Relaxed structures: Zn0.1875Cd0.125Mg0.6875S/Zn0.1875Mg0.8125S0.5625Se0.4375 on MgS0.875Se0.125(001)

Each layer is strained to the substrate's lattice, and an alloy is one quasirandom cell.

Bulk Zn0.1875Cd0.125Mg0.6875S, strained in its (001) plane (2 Cd, 11 Mg, 16 S and 3 Zn atoms), relaxed in r2SCAN+rVV10:
32
Lattice="8.037 0 0 0 8.037 0 0 0 11.0782" pbc="T T T"
Mg 4.021 4.019 0.699
Mg 8.032 4.019 0.701
Zn 4.032 8.018 0.717
Zn 8.02 8.024 0.714
S 2.007 0 1.977
S 6.027 8.032 2.005
S 2.018 4.017 2.064
S 6.016 4.012 2.08
Mg 2.034 1.993 3.418
Mg 6.017 1.99 3.445
Mg 2.027 6.043 3.417
Mg 6.009 6.037 3.42
S 0.011 2.069 4.779
S 8.033 5.96 4.759
S 4.019 1.949 4.878
S 4.022 6.078 4.856
Mg 4.021 4.021 6.233
Mg 8.033 4.021 6.237
Zn 4.035 8.021 6.192
Cd 8.023 8.025 6.207
S 5.911 0.005 7.606
S 2.007 4.096 7.62
S 2.127 7.986 7.554
S 6.027 4.036 7.656
Cd 2.026 1.989 9.038
Mg 6.012 1.998 9.013
Mg 6.015 6.069 9.044
Mg 2.014 6.08 9.056
S 8.03 6.094 10.436
S 4.084 1.943 10.502
S 7.975 1.938 10.472
S 4.018 6.083 10.457

Bulk Zn0.1875Mg0.8125S0.5625Se0.4375, strained in its (001) plane (13 Mg, 9 S, 7 Se and 3 Zn atoms), relaxed in r2SCAN+rVV10:
32
Lattice="8.037 0 0 0 8.037 0 0 0 11.5361" pbc="T T T"
Zn 8.003 0.029 0.615
Mg 4.07 0.101 0.684
Mg 0.003 4.015 0.696
Mg 3.996 3.953 0.761
S 6.113 0.033 2.047
Se 1.937 0.03 2.082
S 1.973 3.987 2.134
S 6.048 3.992 2.106
Mg 6.136 2.005 3.526
Mg 2.003 5.973 3.528
Mg 6.081 6.034 3.464
Mg 1.948 2.061 3.626
Se 4.06 2.045 5.016
Se 4.049 5.992 5.019
S 8.03 1.977 5.079
Se 0.007 6.032 5.107
Zn 0.013 0.069 6.439
Mg 4.018 0.004 6.507
Mg 8.035 3.91 6.577
Mg 4.015 4.013 6.636
Se 6.106 0.02 7.933
Se 1.936 0.065 7.971
S 1.976 3.937 8.039
S 6.05 3.998 7.992
Zn 1.972 2.038 9.446
Mg 1.897 5.974 9.402
Mg 6.088 5.977 9.395
Mg 6.029 2.06 9.452
S 0.04 1.988 10.824
S 3.949 2.047 10.76
Se 4.001 6.019 10.824
S 8.009 6.066 10.89

A superlattice of the two layers (2 Cd, 37 Mg, 37 S, 11 Se and 9 Zn atoms), relaxed in r2SCAN:
96
Lattice="8.037 0 0 0 8.037 0 0 0 33.9241" pbc="T T T"
Zn 4.025 0.002 0.688
Zn 8.028 0.043 0.668
Mg 4.031 4.018 0.688
Mg 8.023 3.961 0.715
S 2.008 0.012 1.96
S 6.03 0.016 1.971
S 2.028 4.008 2.068
S 6.008 4.004 2.09
Mg 2.038 1.983 3.43
Mg 6.003 1.981 3.442
Mg 2.028 6.055 3.404
Mg 6.013 6.057 3.4
S 8.034 5.967 4.745
S 0.003 2.067 4.773
S 4.028 6.085 4.836
S 4.019 1.948 4.88
Mg 4.029 4.029 6.218
Mg 8.026 4.028 6.226
Zn 4.037 8.017 6.19
Cd 8.025 8.025 6.212
S 2.012 4.091 7.597
S 2.133 7.978 7.56
S 5.908 8.031 7.614
S 6.024 4.019 7.65
Cd 2.034 1.993 9.037
Mg 6.001 1.985 9.024
Mg 6.002 6.048 9.036
Mg 2.033 6.059 9.046
S 8.035 6.085 10.409
S 7.974 1.945 10.467
S 4.082 1.963 10.527
S 4.02 6.065 10.469
Mg 4.019 4.029 11.837
Mg 8.035 4.029 11.772
Zn 4.031 8.015 11.793
Zn 8.024 8.015 11.769
S 2.003 8.029 13.053
S 6.034 8.018 13.075
S 1.985 4.023 13.183
S 6.051 4.029 13.177
Mg 1.996 1.969 14.506
Mg 6.042 1.982 14.492
Mg 6.036 6.05 14.53
Mg 2.001 6.066 14.53
S 8.027 1.949 15.921
S 4.029 2.012 15.876
S 4.024 6.021 15.909
S 8.031 6.094 15.939
Mg 4.09 0.012 17.26
Zn 7.991 0.013 17.264
Mg 4.023 4.003 17.309
Mg 8.034 4.02 17.269
Se 1.96 0.011 18.669
S 6.099 0.007 18.669
S 1.989 4.002 18.685
S 6.052 4.01 18.696
Mg 6.116 2.005 20.109
Mg 1.992 5.966 20.124
Mg 6.069 6.03 20.08
Mg 1.939 2.065 20.171
S 8.031 1.994 21.645
Se 4.04 2.055 21.586
Se 4.034 5.983 21.619
Se 0.005 6.04 21.7
Zn 0.021 0.086 23.019
Mg 4.012 0.016 23.069
Mg 0.003 3.923 23.16
Mg 4.011 4 23.229
Se 6.102 0.028 24.502
Se 1.945 0.073 24.555
S 1.977 3.945 24.625
S 6.055 4 24.572
Zn 1.98 2.046 26.037
Mg 6.043 2.059 26.029
Mg 1.916 5.984 25.987
Mg 6.114 5.986 25.967
S 3.964 2.046 27.343
S 0.045 1.997 27.41
Se 4.024 5.995 27.402
S 8.025 6.051 27.474
Zn 8.003 0.026 28.72
Mg 4.066 0.083 28.777
Mg 0.014 4.006 28.845
Mg 3.999 3.938 28.898
S 6.107 0.044 30.134
Se 1.939 0.031 30.175
S 1.985 3.988 30.292
S 6.047 3.982 30.255
Mg 6.056 6.07 31.553
Mg 6.129 1.97 31.665
Mg 1.993 6.008 31.653
Mg 1.92 2.026 31.751
Se 4.045 1.953 33.136
Se 4.05 6.086 33.13
S 8.018 1.965 33.219
Se 8.013 6.065 33.185
